Relaxed point defects in Ba3NF3 (P21/m)

Each is one defect in a periodic cell, named by the atoms that it adds and removes. Nearby atoms may have rearranged, and its site needn't be the most stable one. Unless it was free, the lattice is the bulk crystal's, which may come from another functional.

One F vacancy (Ba24F23N8, charge +1), relaxed in r2SCAN:
55
Lattice="7.5986 -8.1033 -0.015 -7.5986 -8.1033 0.015 -5.3772 0 -10.3544" pbc="T T T"
Ba -7.264 -13.167 -9.599
Ba -7.248 -9.118 -9.612
Ba 0.336 -9.114 -9.616
Ba -7.248 -5.06 -9.612
F -1.395 -11.145 -9.356
F -8.976 -7.089 -9.361
F -1.388 -7.089 -9.38
F -5.549 -15.194 -9.255
F -8.993 -11.132 -9.34
F -5.531 -11.143 -9.245
F -5.544 -7.091 -9.248
F -5.532 -3.037 -9.247
Ba -1.662 -11.128 -6.782
N 0.183 -9.124 -6.755
Ba -9.238 -7.085 -6.846
Ba -1.657 -7.084 -6.811
N 0.185 -5.051 -6.762
Ba -1.663 -3.041 -6.782
N -7.437 -9.106 -6.73
N -7.436 -5.071 -6.737
Ba -5.549 -11.15 -6.579
Ba 2.064 -7.091 -6.559
Ba -5.548 -3.032 -6.581
Ba -5.554 -7.091 -6.532
F -3.577 -9.111 -6.252
F -3.549 -13.19 -6.235
F -3.577 -5.068 -6.248
F -3.548 -0.988 -6.235
F -1.797 -11.141 -4.057
F -1.794 -7.089 -4.072
F -1.796 -3.041 -4.057
Ba 0.247 -13.069 -3.833
Ba -7.354 -9.207 -3.822
Ba 0.159 -9.08 -3.848
Ba 0.161 -5.093 -3.847
Ba -3.786 -13.06 -3.567
N -5.546 -11.136 -3.563
N 2.053 -11.149 -3.585
Ba 3.812 -9.228 -3.583
Ba -3.695 -9.079 -3.555
N -5.555 -7.09 -3.556
N 2.072 -7.092 -3.601
Ba -3.692 -5.107 -3.552
F 0.134 -13.152 -1.134
F 0.15 -9.122 -1.128
F 0.15 -5.054 -1.129
F 0.128 -1.021 -1.135
F -3.993 -9.115 -0.991
F 3.599 -9.137 -1.015
F -4 -5.063 -0.989
F 3.596 -5.043 -1.012
Ba -5.751 -7.091 -0.775
Ba 1.877 -7.089 -0.791
Ba 1.864 -11.145 -0.721
Ba 1.864 -3.029 -0.727

One F vacancy (Ba24F23N8, charge -1), relaxed in r2SCAN:
55
Lattice="7.5986 -8.1033 -0.015 -7.5986 -8.1033 0.015 -5.3772 0 -10.3544" pbc="T T T"
Ba -7.23 -13.152 -9.59
Ba -7.246 -9.131 -9.606
Ba 0.367 -9.132 -9.602
Ba -7.246 -5.053 -9.599
F -8.982 -11.138 -9.354
F -1.39 -11.144 -9.364
F -8.866 -7.087 -9.449
F -1.368 -7.088 -9.361
F -5.54 -11.128 -9.263
F -5.524 -7.095 -9.259
F -5.554 -3.061 -9.268
Ba -9.338 -7.095 -6.872
Ba -1.661 -11.171 -6.799
N -7.433 -9.13 -6.807
N 0.171 -9.125 -6.79
Ba -1.643 -7.085 -6.793
N -7.425 -5.052 -6.813
N 0.175 -5.062 -6.794
Ba -1.666 -3.003 -6.804
Ba -5.544 -11.187 -6.552
Ba -5.586 -7.093 -6.563
Ba -5.546 -2.996 -6.553
Ba 2.056 -7.091 -6.458
F -3.582 -9.112 -6.323
F -3.585 -5.075 -6.317
F -3.546 -13.146 -6.099
F -3.544 -1.037 -6.084
F -1.819 -15.19 -4.14
F -1.793 -11.133 -4.077
F -1.787 -7.091 -4.087
F -1.794 -3.045 -4.078
Ba 0.168 -13.189 -3.866
Ba -7.431 -9.1 -3.854
Ba 0.188 -9.134 -3.809
Ba 0.182 -5.046 -3.811
N -5.563 -11.139 -3.574
N 2.041 -11.145 -3.581
Ba -3.734 -9.126 -3.622
N -5.545 -7.089 -3.647
Ba -3.729 -5.067 -3.618
Ba -3.707 -13.169 -3.478
Ba 3.893 -9.121 -3.489
N 2.058 -7.088 -3.514
F 0.127 -13.187 -1.167
F 0.118 -0.987 -1.17
F 0.173 -9.131 -1.114
F 0.165 -5.044 -1.114
F -3.94 -9.143 -1.047
F -3.944 -5.039 -1.043
F 3.55 -9.136 -0.93
F 3.554 -5.042 -0.935
Ba -5.641 -7.092 -0.773
Ba 1.859 -11.192 -0.743
Ba 1.869 -7.086 -0.735
Ba 1.854 -2.983 -0.739

One N vacancy (Ba24F24N7, charge +3), relaxed in r2SCAN:
55
Lattice="7.5986 -8.1033 -0.015 -7.5986 -8.1033 0.015 -5.3772 0 -10.3544" pbc="T T T"
Ba 0.326 -9.128 -9.755
Ba -7.27 -13.154 -9.737
Ba -7.321 -9.104 -9.615
Ba -7.318 -5.081 -9.621
F -5.623 -15.195 -9.364
F -8.992 -11.21 -9.409
F -1.392 -11.075 -9.427
F -5.62 -11.133 -9.31
F -9.061 -7.089 -9.334
F -5.623 -3.049 -9.315
F -5.638 -7.096 -9.16
F -1.312 -7.086 -9.216
Ba -1.636 -11.131 -6.846
Ba -9.265 -7.087 -6.758
Ba 2.092 -7.094 -6.841
Ba -1.634 -3.046 -6.841
N -7.451 -9.149 -6.737
N -7.452 -5.031 -6.733
Ba -5.518 -11.123 -6.601
Ba -1.583 -7.086 -6.632
Ba -5.52 -3.065 -6.605
N 0.276 -9.08 -6.549
Ba -5.556 -7.094 -6.537
N 0.277 -5.1 -6.543
F -3.559 -5.093 -6.254
F -3.599 -13.199 -6.165
F -3.557 -9.09 -6.245
F -3.596 -0.986 -6.172
F -1.78 -11.099 -4.079
F -1.776 -3.081 -4.067
F -1.986 -15.197 -4.034
Ba 0.192 -13.228 -3.892
Ba 0.101 -9.333 -3.861
Ba -7.401 -9.058 -3.873
F -1.66 -7.084 -3.914
Ba 0.104 -4.852 -3.853
Ba -3.557 -12.875 -3.562
N -5.501 -11.211 -3.552
N 2.101 -11.073 -3.568
Ba 4.039 -9.406 -3.582
Ba -3.718 -9.022 -3.555
N -5.558 -7.092 -3.606
Ba -3.727 -5.155 -3.564
F 0.094 -13.142 -1.18
F 0.29 -8.951 -1.16
F 0.295 -5.225 -1.15
F 0.095 -1.025 -1.178
F 3.516 -8.946 -1.094
F 3.519 -5.24 -1.092
F -4.037 -9.122 -0.997
F -4.032 -5.06 -1.001
Ba 1.838 -11.134 -0.788
Ba -5.756 -7.087 -0.761
Ba 1.838 -3.044 -0.785
Ba 1.853 -7.091 -0.252

One N vacancy (Ba24F24N7, charge +1), loosely relaxed in r2SCAN:
55
Lattice="7.5986 -8.1033 -0.015 -7.5986 -8.1033 0.015 -5.3772 0 -10.3544" pbc="T T T"
Ba -7.265 -13.158 -9.632
Ba -7.288 -9.116 -9.606
Ba 0.335 -9.127 -9.647
Ba -7.289 -5.065 -9.611
F -8.998 -11.157 -9.375
F -1.401 -11.125 -9.391
F -5.562 -15.192 -9.303
F -5.561 -11.143 -9.263
F -9.025 -7.088 -9.337
F -1.361 -7.09 -9.321
F -5.564 -3.043 -9.265
F -5.593 -7.091 -9.226
Ba -1.651 -11.152 -6.826
N -7.438 -9.117 -6.769
Ba -9.275 -7.085 -6.752
N -7.43 -5.061 -6.767
Ba -1.65 -3.03 -6.82
N 0.216 -9.112 -6.712
Ba -1.623 -7.086 -6.739
Ba 2.05 -7.098 -6.685
N 0.212 -5.068 -6.714
Ba -5.542 -11.122 -6.568
Ba -5.54 -3.062 -6.571
Ba -5.556 -7.097 -6.548
F -3.563 -9.108 -6.262
F -3.565 -5.076 -6.259
F -3.57 -13.14 -6.215
F -3.572 -1.036 -6.215
F -1.79 -15.198 -4.054
F -1.792 -11.12 -4.094
F -1.785 -3.047 -4.083
F -1.77 -7.09 -4.037
Ba 0.189 -13.21 -3.867
Ba 0.173 -9.233 -3.848
Ba -7.395 -9.078 -3.848
Ba 0.163 -4.954 -3.844
N -5.524 -11.186 -3.565
N 2.074 -11.109 -3.58
Ba -3.728 -9.06 -3.566
N -5.551 -7.084 -3.572
Ba -3.719 -5.119 -3.565
Ba -3.644 -13.019 -3.52
Ba 3.94 -9.267 -3.537
F 0.123 -13.159 -1.145
F 0.175 -9.077 -1.115
F 0.18 -5.101 -1.115
F 0.124 -1.014 -1.142
F -4.016 -9.111 -0.997
F 3.559 -9.078 -0.999
F -4.019 -5.07 -0.997
F 3.558 -5.104 -1
Ba 1.849 -11.137 -0.779
Ba 1.848 -3.036 -0.778
Ba -5.746 -7.091 -0.749
Ba 1.85 -7.092 -0.528

One N vacancy (Ba24F24N7, charge +2, atomic moments summing to 0.2 μB), relaxed in r2SCAN:
55
Lattice="7.5986 -8.1033 -0.015 -7.5986 -8.1033 0.015 -5.3772 0 -10.3544" pbc="T T T"
Ba -7.274 -13.161 -9.674
Ba 0.325 -9.122 -9.694
Ba -7.294 -9.103 -9.61
Ba -7.293 -5.077 -9.614
F -8.988 -11.175 -9.385
F -1.389 -11.107 -9.4
F -5.596 -15.194 -9.306
F -5.597 -11.146 -9.29
F -9.036 -7.087 -9.338
F -1.385 -7.089 -9.277
F -5.6 -3.034 -9.29
F -5.564 -7.091 -9.204
Ba -1.647 -11.143 -6.827
N -7.433 -9.131 -6.753
Ba -9.271 -7.088 -6.762
Ba -1.645 -3.032 -6.824
Ba -1.622 -7.088 -6.692
Ba 2.07 -7.094 -6.735
N -7.435 -5.049 -6.75
Ba -5.524 -11.122 -6.595
N 0.24 -9.096 -6.609
Ba -5.547 -7.092 -6.555
N 0.238 -5.084 -6.609
Ba -5.526 -3.068 -6.597
F -3.563 -9.101 -6.251
F -3.563 -5.081 -6.255
F -3.576 -13.165 -6.201
F -3.577 -1.017 -6.206
F -1.854 -15.199 -4.054
F -1.787 -11.128 -4.066
F -1.783 -3.055 -4.057
F -1.721 -7.086 -3.974
Ba 0.19 -13.216 -3.875
Ba 0.123 -9.278 -3.868
Ba -7.407 -9.07 -3.856
Ba 0.128 -4.908 -3.862
Ba -3.613 -12.966 -3.556
N -5.51 -11.201 -3.555
N 2.088 -11.085 -3.57
Ba 3.984 -9.321 -3.576
Ba -3.713 -9.052 -3.558
N -5.55 -7.094 -3.588
Ba -3.72 -5.129 -3.563
F 0.094 -13.158 -1.158
F 0.099 -1.013 -1.155
F 0.216 -9.034 -1.129
F 0.209 -5.133 -1.124
F -4.019 -9.111 -0.997
F 3.557 -9.038 -1.043
F 3.55 -5.15 -1.042
F -4.017 -5.068 -0.999
Ba 1.846 -11.151 -0.785
Ba -5.75 -7.087 -0.76
Ba 1.845 -3.028 -0.783
Ba 1.846 -7.089 -0.472

One Ba vacancy (Ba23F24N8, charge -2), relaxed in r2SCAN:
55
Lattice="7.5986 -8.1033 -0.015 -7.5986 -8.1033 0.015 -5.3772 0 -10.3544" pbc="T T T"
Ba -7.18 -13.1 -9.599
Ba -7.3 -9.152 -9.577
Ba 0.415 -9.186 -9.614
Ba -7.298 -5.034 -9.579
F -5.543 -15.197 -9.378
F -1.08 -7.088 -9.37
F -9.059 -11.143 -9.273
F -1.467 -11.138 -9.291
F -9.006 -7.092 -9.327
F -5.441 -11.062 -9.143
F -5.801 -7.097 -9.141
F -5.435 -3.13 -9.144
Ba -1.638 -7.086 -6.882
N 0.147 -9.164 -6.781
N 0.151 -5.018 -6.779
Ba -1.673 -11.121 -6.738
Ba -9.229 -7.087 -6.728
Ba 2.066 -7.095 -6.652
Ba -1.673 -3.057 -6.738
N -7.442 -9.125 -6.629
N -7.437 -5.057 -6.632
Ba -5.565 -11.151 -6.455
Ba -5.551 -7.097 -6.481
Ba -5.564 -3.033 -6.455
F -3.569 -13.174 -6.337
F -3.566 -1.009 -6.339
F -3.576 -9.089 -6.214
F -3.579 -5.096 -6.217
F -1.824 -11.159 -4.081
F -1.832 -7.094 -4.123
N 2.067 -7.091 -4.074
F -1.822 -3.024 -4.081
F -1.752 -15.195 -4.039
Ba 0.173 -13.121 -3.771
Ba -7.422 -9.163 -3.752
Ba 0.204 -9.027 -3.842
Ba 0.198 -5.155 -3.836
Ba -3.742 -13.255 -3.605
N -5.537 -11.177 -3.592
N 2.06 -11.115 -3.608
Ba 3.851 -9.038 -3.62
Ba -3.702 -9.167 -3.498
N -5.535 -7.091 -3.501
Ba -3.697 -5.024 -3.5
F -0.36 -9.53 -1.306
F -0.333 -4.672 -1.295
F 0.272 -13.074 -1.054
F -3.589 -12.85 -1.123
F 3.989 -9.415 -1.132
F 0.27 -1.102 -1.051
F -4.06 -9.188 -0.936
F -4.059 -4.997 -0.937
Ba 1.867 -10.933 -0.777
Ba -5.713 -7.091 -0.761
Ba 1.873 -3.245 -0.776

One interstitial F atom (Ba24F25N8, charge -1), loosely relaxed in r2SCAN:
57
Lattice="7.5986 -8.1033 -0.015 -7.5986 -8.1033 0.015 -5.3772 0 -10.3544" pbc="T T T"
Ba -7.257 -13.178 -9.587
Ba -7.227 -9.056 -9.575
Ba 0.259 -9.033 -9.607
Ba -7.299 -5.097 -9.568
F -8.752 -11.086 -9.397
F -1.441 -11.112 -9.351
F -1.488 -7.032 -9.358
F -5.873 -2.977 -9.394
F -5.552 -11.131 -9.287
F -9.056 -7.117 -9.328
F -5.512 -15.205 -9.241
F -5.494 -7.06 -9.233
F -3.553 -3.881 -8.405
Ba -1.616 -11.125 -6.773
N 0.184 -9.09 -6.801
N -7.371 -9.037 -6.8
Ba -1.664 -7.044 -6.77
N -7.404 -5.065 -6.791
N 0.207 -5.113 -6.819
Ba -1.635 -3.1 -6.808
Ba -9.231 -7.119 -6.747
Ba -5.451 -3.116 -6.692
Ba -5.514 -11.138 -6.549
Ba -5.502 -7.082 -6.523
Ba 2.07 -7.09 -6.55
F -3.538 -13.15 -6.291
F -3.546 -9.121 -6.257
F -3.552 -1.036 -6.261
F -3.522 -5.143 -5.972
F -1.777 -15.189 -4.056
F -1.758 -11.141 -4.05
F -1.78 -3.037 -4.055
F -1.773 -7.124 -4.033
Ba 0.232 -13.164 -3.859
Ba 0.216 -9.118 -3.888
N -5.537 -11.148 -3.808
Ba -7.397 -9.138 -3.81
Ba 0.21 -5.048 -3.841
Ba -3.718 -13.143 -3.574
Ba 3.887 -9.132 -3.589
N 2.067 -7.081 -3.594
N 2.072 -11.153 -3.505
Ba -3.718 -9.153 -3.537
N -5.54 -7.103 -3.521
Ba -3.681 -5.074 -3.433
F 0.133 -9.064 -1.153
F 0.117 -13.172 -1.143
F 0.123 -5.032 -1.14
F 0.146 -1.023 -1.12
F -4.059 -9.14 -0.97
F 3.561 -9.074 -1.013
F 3.578 -5.014 -1.021
F -4.058 -5.072 -0.885
Ba 1.836 -11.118 -0.781
Ba -5.763 -7.103 -0.757
Ba 1.843 -7.039 -0.783
Ba 1.836 -3.047 -0.482

One interstitial N atom (Ba24F24N9, charge +1, atomic moments summing to 1.2 μB), loosely relaxed in r2SCAN:
57
Lattice="7.5986 -8.1033 -0.015 -7.5986 -8.1033 0.015 -5.3772 0 -10.3544" pbc="T T T"
Ba -7.246 -9.117 -9.929
Ba -7.249 -13.159 -9.55
Ba 0.344 -9.119 -9.536
Ba -7.249 -5.075 -9.544
F -8.985 -11.116 -9.339
F -5.557 -11.1 -9.252
F -1.392 -11.143 -9.332
F -8.983 -7.117 -9.341
F -5.556 -7.136 -9.251
F -1.391 -7.089 -9.333
F -5.527 -15.158 -9.167
F -5.522 -3.079 -9.162
N -7.446 -9.12 -7.327
Ba -1.691 -11.104 -6.768
N 0.133 -9.115 -6.764
Ba -1.693 -7.13 -6.767
Ba -9.358 -6.959 -6.759
N 0.109 -5.013 -6.768
Ba -1.759 -3.166 -6.772
N -7.488 -5.117 -6.749
Ba -5.587 -11.227 -6.469
Ba 1.995 -7.118 -6.481
Ba -5.585 -7.009 -6.467
Ba -5.601 -3.012 -6.457
F -3.634 -13.149 -6.298
F -3.667 -9.123 -6.34
F -3.632 -5.083 -6.297
F -3.595 -1.012 -6.3
N -7.564 -9.115 -6.075
F -1.858 -15.163 -4.073
F -1.848 -11.118 -4.07
F -1.856 -7.113 -4.073
F -1.86 -3.074 -4.07
Ba 0.118 -13.165 -3.757
Ba 0.142 -9.115 -3.814
Ba 0.116 -5.068 -3.76
N -5.627 -11.154 -3.584
N 2.016 -11.148 -3.6
Ba -3.822 -9.121 -3.628
Ba 3.85 -9.122 -3.592
N -5.623 -7.079 -3.581
N 2.019 -7.085 -3.598
Ba -3.757 -13.167 -3.531
Ba -7.501 -9.114 -3.452
Ba -3.762 -5.071 -3.529
F 0.208 -9.116 -1.168
F 0.164 -13.153 -1.064
F -4.056 -9.12 -1.054
F 0.158 -5.074 -1.066
F 3.643 -9.117 -1.006
F -3.975 -5.062 -0.958
F 3.623 -5.066 -0.976
F 0.238 -1.013 -0.861
Ba 1.896 -11.133 -0.742
Ba -5.72 -7.051 -0.654
Ba 1.895 -7.096 -0.746
Ba 1.876 -3.082 -0.669

One interstitial N atom (Ba24F24N9, charge +3), loosely relaxed in r2SCAN:
57
Lattice="7.5986 -8.1033 -0.015 -7.5986 -8.1033 0.015 -5.3772 0 -10.3544" pbc="T T T"
Ba 0.345 -9.102 -10.024
Ba -7.269 -5.096 -9.673
Ba -7.249 -13.164 -9.571
Ba -7.276 -9.147 -9.559
F -5.667 -2.956 -9.455
F -1.31 -7.223 -9.35
F -8.989 -7.063 -9.401
F -5.614 -15.27 -9.279
F -9.026 -11.143 -9.295
F -5.556 -7.09 -9.259
F -5.58 -11.184 -9.103
F -1.254 -10.986 -9.067
Ba -5.182 -3.486 -7.005
Ba -9.181 -7.1 -6.827
Ba -1.577 -7.07 -6.762
N 0.248 -5.161 -6.815
N -7.194 -5.093 -6.846
N -7.362 -9.12 -6.721
Ba -1.538 -3.013 -6.736
Ba -5.464 -7.249 -6.574
Ba 2.153 -7.028 -6.575
Ba -5.483 -11.191 -6.473
F -3.367 -0.984 -6.471
Ba -1.391 -11.232 -6.444
F -3.446 -9.253 -6.326
F -3.445 -13.128 -6.212
F -3.412 -5.201 -6.196
N 0.227 -9.019 -6.144
N 1.307 -9.563 -5.596
N 1.205 -10.585 -4.74
F -1.823 -15.142 -4.102
F -1.902 -6.98 -4.058
F -1.953 -2.96 -4.034
Ba 0.173 -13.195 -3.898
Ba 3.627 -9.035 -3.883
F -1.893 -11.161 -3.78
Ba -7.507 -9.101 -3.845
Ba 0.176 -4.978 -3.782
N -5.594 -11.129 -3.572
Ba -3.81 -9.187 -3.614
N -5.545 -6.938 -3.558
Ba -3.73 -13.174 -3.48
Ba -3.673 -5.189 -3.54
N 1.933 -7.098 -3.426
Ba -0.167 -8.778 -3.321
F 0.367 -12.975 -1.17
F 3.559 -9.335 -1.242
F 0.192 -0.956 -1.218
F 0.175 -5.067 -1.087
F -3.941 -9.095 -1.037
F -4.051 -4.89 -0.997
F 3.618 -5.065 -0.937
F 0.346 -9.227 -0.836
Ba -5.715 -7.066 -0.771
Ba 1.903 -3.006 -0.778
Ba 1.927 -7.062 -0.672
Ba 1.933 -11.136 -0.171

One interstitial N atom (Ba24F24N9, charge -1), loosely relaxed in r2SCAN:
57
Lattice="7.5986 -8.1033 -0.015 -7.5986 -8.1033 0.015 -5.3772 0 -10.3544" pbc="T T T"
Ba -7.266 -9.115 -9.829
Ba -7.276 -13.147 -9.597
Ba 0.319 -9.115 -9.569
Ba -7.276 -5.086 -9.598
F -9.038 -11.178 -9.411
F -5.504 -11.167 -9.353
F -1.423 -11.143 -9.385
F -5.507 -7.07 -9.352
F -1.426 -7.085 -9.388
F -9.041 -7.049 -9.407
F -5.59 -15.157 -9.241
F -5.588 -3.077 -9.238
N -7.417 -9.114 -7.375
Ba -1.688 -11.163 -6.816
N 0.126 -9.115 -6.813
Ba -9.249 -7.144 -6.771
Ba -1.687 -7.063 -6.819
N -7.454 -5.088 -6.786
N 0.144 -5.037 -6.798
Ba -1.649 -2.981 -6.79
Ba -5.645 -11.073 -6.615
Ba -5.646 -7.158 -6.611
Ba 2.007 -7.066 -6.578
Ba -5.594 -3.063 -6.555
F -3.619 -13.159 -6.372
F -3.599 -9.113 -6.371
F -3.618 -5.069 -6.364
F -3.644 -1.015 -6.364
N -7.481 -9.115 -6.03
F -1.854 -11.107 -4.106
F -1.857 -7.121 -4.112
F -1.884 -15.15 -4.003
F -1.889 -3.086 -4.01
Ba 0.141 -13.22 -3.851
Ba 0.136 -9.113 -3.891
Ba 0.137 -5.008 -3.84
Ba -3.878 -9.118 -3.654
Ba 3.843 -9.117 -3.651
Ba -3.757 -13.138 -3.624
N 2.006 -11.138 -3.637
Ba -7.539 -9.115 -3.562
N 2.006 -7.092 -3.647
Ba -3.76 -5.098 -3.619
N -5.589 -11.196 -3.449
N -5.589 -7.037 -3.438
F 0.098 -13.15 -1.151
F 0.188 -9.114 -1.213
F -4.043 -9.116 -1.075
F 3.617 -9.117 -1.063
F 0.102 -5.078 -1.146
F 3.651 -5.103 -1.061
F -3.95 -5.026 -1.041
Ba 1.873 -11.15 -0.85
Ba 1.873 -7.08 -0.854
F 0.195 -1.01 -0.899
Ba 1.865 -3.081 -0.767
Ba -5.735 -7.045 -0.747

One interstitial N atom (Ba24F24N9, charge -3), loosely relaxed in r2SCAN:
57
Lattice="7.5986 -8.1033 -0.015 -7.5986 -8.1033 0.015 -5.3772 0 -10.3544" pbc="T T T"
Ba -7.305 -13.178 -9.475
Ba -7.338 -9.11 -9.549
Ba 0.275 -9.122 -9.503
Ba -7.306 -5.05 -9.464
F -8.941 -11.19 -9.329
F -1.448 -11.179 -9.267
F -8.95 -7.036 -9.327
F -1.441 -7.049 -9.272
F -5.637 -15.174 -9.221
F -5.611 -11.139 -9.209
F -10.904 -9.116 -9.164
F -5.61 -7.093 -9.207
F -5.628 -3.062 -9.198
N 0.095 -9.116 -6.768
Ba -1.868 -2.826 -6.771
Ba -1.661 -11.177 -6.683
N -7.45 -9.114 -6.747
Ba -9.449 -7.268 -6.746
Ba -1.658 -7.042 -6.686
N -7.492 -5.072 -6.715
N 0.126 -5.081 -6.705
Ba -5.646 -11.171 -6.477
Ba 2.143 -7.217 -6.547
Ba -5.643 -7.065 -6.478
Ba -5.465 -2.913 -6.495
F -3.629 -9.121 -6.358
F -3.629 -13.148 -6.227
F -3.636 -5.078 -6.224
N -3.699 -1.02 -5.878
F -1.781 -11.116 -3.974
F -1.787 -7.119 -3.973
F -1.787 -15.109 -3.891
F -1.787 -3.117 -3.879
Ba 0.139 -13.178 -3.779
Ba -7.477 -9.118 -3.826
Ba 0.316 -9.103 -3.798
Ba 0.14 -5.053 -3.798
Ba -3.748 -9.119 -3.652
N -5.577 -11.104 -3.644
N -5.578 -7.125 -3.639
Ba -3.795 -13.181 -3.508
Ba -3.786 -5.046 -3.505
Ba 3.991 -9.107 -3.445
N 1.959 -11.242 -3.344
N 1.971 -6.997 -3.333
F -0.016 -1.015 -1.154
F -3.845 -9.121 -1.114
F 0.067 -9.108 -1.083
F 0.112 -13.249 -1.026
F 0.113 -4.973 -1.026
F -4.053 -5.111 -0.922
F 3.551 -5.013 -0.937
Ba 1.8 -11.174 -0.711
F 3.446 -9.12 -0.743
Ba 1.802 -7.052 -0.705
Ba -5.749 -7.204 -0.589
Ba 1.844 -2.925 -0.592

One interstitial N atom (Ba24F24N9, charge +2, atomic moments summing to 0.5 μB), loosely relaxed in r2SCAN:
57
Lattice="7.5986 -8.1033 -0.015 -7.5986 -8.1033 0.015 -5.3772 0 -10.3544" pbc="T T T"
Ba -7.251 -9.106 -9.935
Ba -7.26 -13.156 -9.57
Ba 0.33 -9.111 -9.554
Ba -7.269 -5.071 -9.583
F -8.963 -11.08 -9.322
F -1.397 -11.149 -9.335
F -8.995 -7.123 -9.31
F -5.571 -7.122 -9.264
F -1.394 -7.088 -9.324
F -5.525 -15.16 -9.167
F -5.574 -11.103 -9.249
F -5.542 -3.077 -9.184
N -7.334 -9.056 -7.291
Ba -1.684 -11.083 -6.771
Ba -1.69 -7.139 -6.763
N 0.106 -5.008 -6.757
Ba -1.768 -3.186 -6.77
N 0.132 -9.111 -6.744
Ba -9.339 -6.944 -6.72
N -7.457 -5.112 -6.713
Ba -5.54 -6.968 -6.554
Ba -5.573 -11.268 -6.494
Ba 1.993 -7.12 -6.495
Ba -5.607 -2.972 -6.508
F -3.623 -13.151 -6.276
F -3.688 -9.127 -6.32
F -3.627 -5.06 -6.289
F -3.585 -1.002 -6.291
N -7.568 -9.134 -6.086
F -1.876 -7.116 -4.051
F -1.824 -15.177 -4.03
F -1.856 -11.127 -4.047
F -1.851 -3.08 -4.042
Ba 0.121 -13.113 -3.789
Ba 0.144 -9.097 -3.826
Ba 0.132 -5.102 -3.763
N 2.021 -11.172 -3.612
N -5.627 -11.144 -3.58
Ba -3.826 -9.186 -3.632
Ba 3.842 -9.099 -3.579
N -5.625 -7.099 -3.647
N 2.025 -7.086 -3.608
Ba -3.769 -13.204 -3.519
Ba -7.507 -9.209 -3.451
Ba -3.785 -5.027 -3.546
F 0.205 -9.115 -1.162
F 0.17 -13.168 -1.09
F -4.077 -9.096 -1.064
F 0.161 -5.072 -1.072
F 3.63 -9.122 -1.003
F -4.011 -5.091 -0.984
F 3.612 -5.061 -0.966
F 0.238 -1.012 -0.887
Ba 1.884 -11.138 -0.729
Ba 1.893 -7.096 -0.721
Ba -5.74 -7.055 -0.587
Ba 1.88 -3.091 -0.641

One interstitial N atom (Ba24F24N9, charge -2, atomic moments summing to 0.7 μB), loosely relaxed in r2SCAN:
57
Lattice="7.5986 -8.1033 -0.015 -7.5986 -8.1033 0.015 -5.3772 0 -10.3544" pbc="T T T"
Ba -7.295 -13.177 -9.515
Ba -7.312 -9.114 -9.536
Ba 0.278 -9.117 -9.51
Ba -7.295 -5.052 -9.509
F -8.92 -11.197 -9.322
F -1.441 -11.17 -9.286
F -1.44 -7.054 -9.285
F -8.923 -7.031 -9.322
F -5.645 -15.169 -9.199
F -5.595 -11.155 -9.217
F -5.594 -7.079 -9.215
F -5.641 -3.065 -9.189
F -10.934 -9.118 -8.994
N 0.104 -9.113 -6.763
Ba -9.397 -7.216 -6.766
Ba -1.799 -2.9 -6.783
Ba -1.675 -11.169 -6.7
N -7.461 -9.113 -6.743
Ba -1.675 -7.051 -6.699
N 0.135 -5.086 -6.693
N -7.465 -5.044 -6.691
Ba -5.631 -11.153 -6.478
Ba 2.071 -7.158 -6.55
Ba -5.629 -7.082 -6.477
Ba -5.531 -2.973 -6.52
F -3.615 -9.115 -6.317
F -3.63 -13.164 -6.241
F -3.635 -5.066 -6.24
N -3.642 -1.014 -5.871
F -1.806 -11.131 -3.994
F -1.81 -7.1 -3.99
F -1.81 -15.123 -3.943
F -1.813 -3.106 -3.935
Ba 0.137 -13.189 -3.771
Ba -7.475 -9.117 -3.8
Ba 0.226 -9.109 -3.786
Ba 0.139 -5.036 -3.78
N -5.581 -11.108 -3.665
N -5.584 -7.123 -3.658
Ba -3.769 -9.119 -3.598
Ba -3.8 -13.167 -3.509
Ba 3.916 -9.113 -3.456
Ba -3.797 -5.068 -3.508
N 1.969 -11.2 -3.391
N 1.973 -7.034 -3.385
F -3.888 -9.119 -1.051
F 0.081 -9.11 -1.072
F 0.011 -1.013 -1.124
F 0.135 -13.263 -1.021
F 0.135 -4.963 -1.022
F -4.058 -5.12 -0.923
F 3.544 -5.007 -0.938
F 3.513 -9.117 -0.827
Ba 1.81 -11.17 -0.731
Ba 1.811 -7.058 -0.729
Ba -5.744 -7.216 -0.516
Ba 1.852 -2.913 -0.526

One interstitial Ba atom (Ba25F24N8, charge +2), relaxed in r2SCAN:
57
Lattice="7.5986 -8.1033 -0.015 -7.5986 -8.1033 0.015 -5.3772 0 -10.3544" pbc="T T T"
Ba 0.357 -9.108 -9.556
Ba -7.331 -5.038 -9.578
Ba -7.218 -13.142 -9.521
Ba -7.249 -9.079 -9.545
F -1.402 -11.108 -9.352
F -8.997 -7.072 -9.343
F -1.648 -6.934 -9.25
F -5.553 -15.176 -9.223
F -9.218 -11.211 -9.238
F -5.552 -11.108 -9.223
F -5.336 -6.946 -9.167
F -5.359 -3.107 -9.17
Ba -3.512 -5.017 -8.925
N -7.408 -5.038 -6.882
Ba -1.681 -11.155 -6.792
N -7.416 -9.061 -6.771
N 0.181 -9.112 -6.791
Ba -9.279 -7.015 -6.781
N 0.172 -5.036 -6.812
Ba -1.55 -7.175 -6.632
Ba -1.547 -2.889 -6.626
Ba -5.488 -11.107 -6.518
Ba 2.106 -7.067 -6.532
Ba -5.615 -7.11 -6.423
F -3.601 -5.033 -6.354
Ba -5.615 -2.961 -6.416
F -3.564 -9.063 -6.3
F -3.573 -1.016 -6.295
F -3.579 -13.14 -6.214
F -1.818 -15.125 -4.084
F -1.811 -11.154 -4.08
F -1.767 -7.015 -3.962
F -1.768 -3.057 -3.957
Ba 0.147 -9.16 -3.823
Ba -7.453 -9.003 -3.82
Ba 0.195 -5.035 -3.833
Ba 0.156 -13.137 -3.72
N -5.544 -11.072 -3.625
N 2.023 -11.103 -3.559
Ba 3.926 -9.151 -3.621
Ba -3.667 -9.022 -3.617
N 2.05 -7.104 -3.633
Ba -3.701 -13.144 -3.523
N -5.573 -7.079 -3.539
Ba -3.734 -5.036 -3.537
F 0.184 -13.139 -1.062
F 0.04 -9.15 -1.135
Ba 1.871 -7.289 -1.067
Ba 1.872 -2.776 -1.085
F 0.037 -0.913 -1.145
F -3.862 -9.052 -1.028
F 3.728 -9.125 -1.029
F -4.039 -5.033 -0.986
F 0.394 -5.027 -0.941
F 3.398 -5.031 -0.913
Ba 1.87 -11.111 -0.719
Ba -5.727 -7.062 -0.707
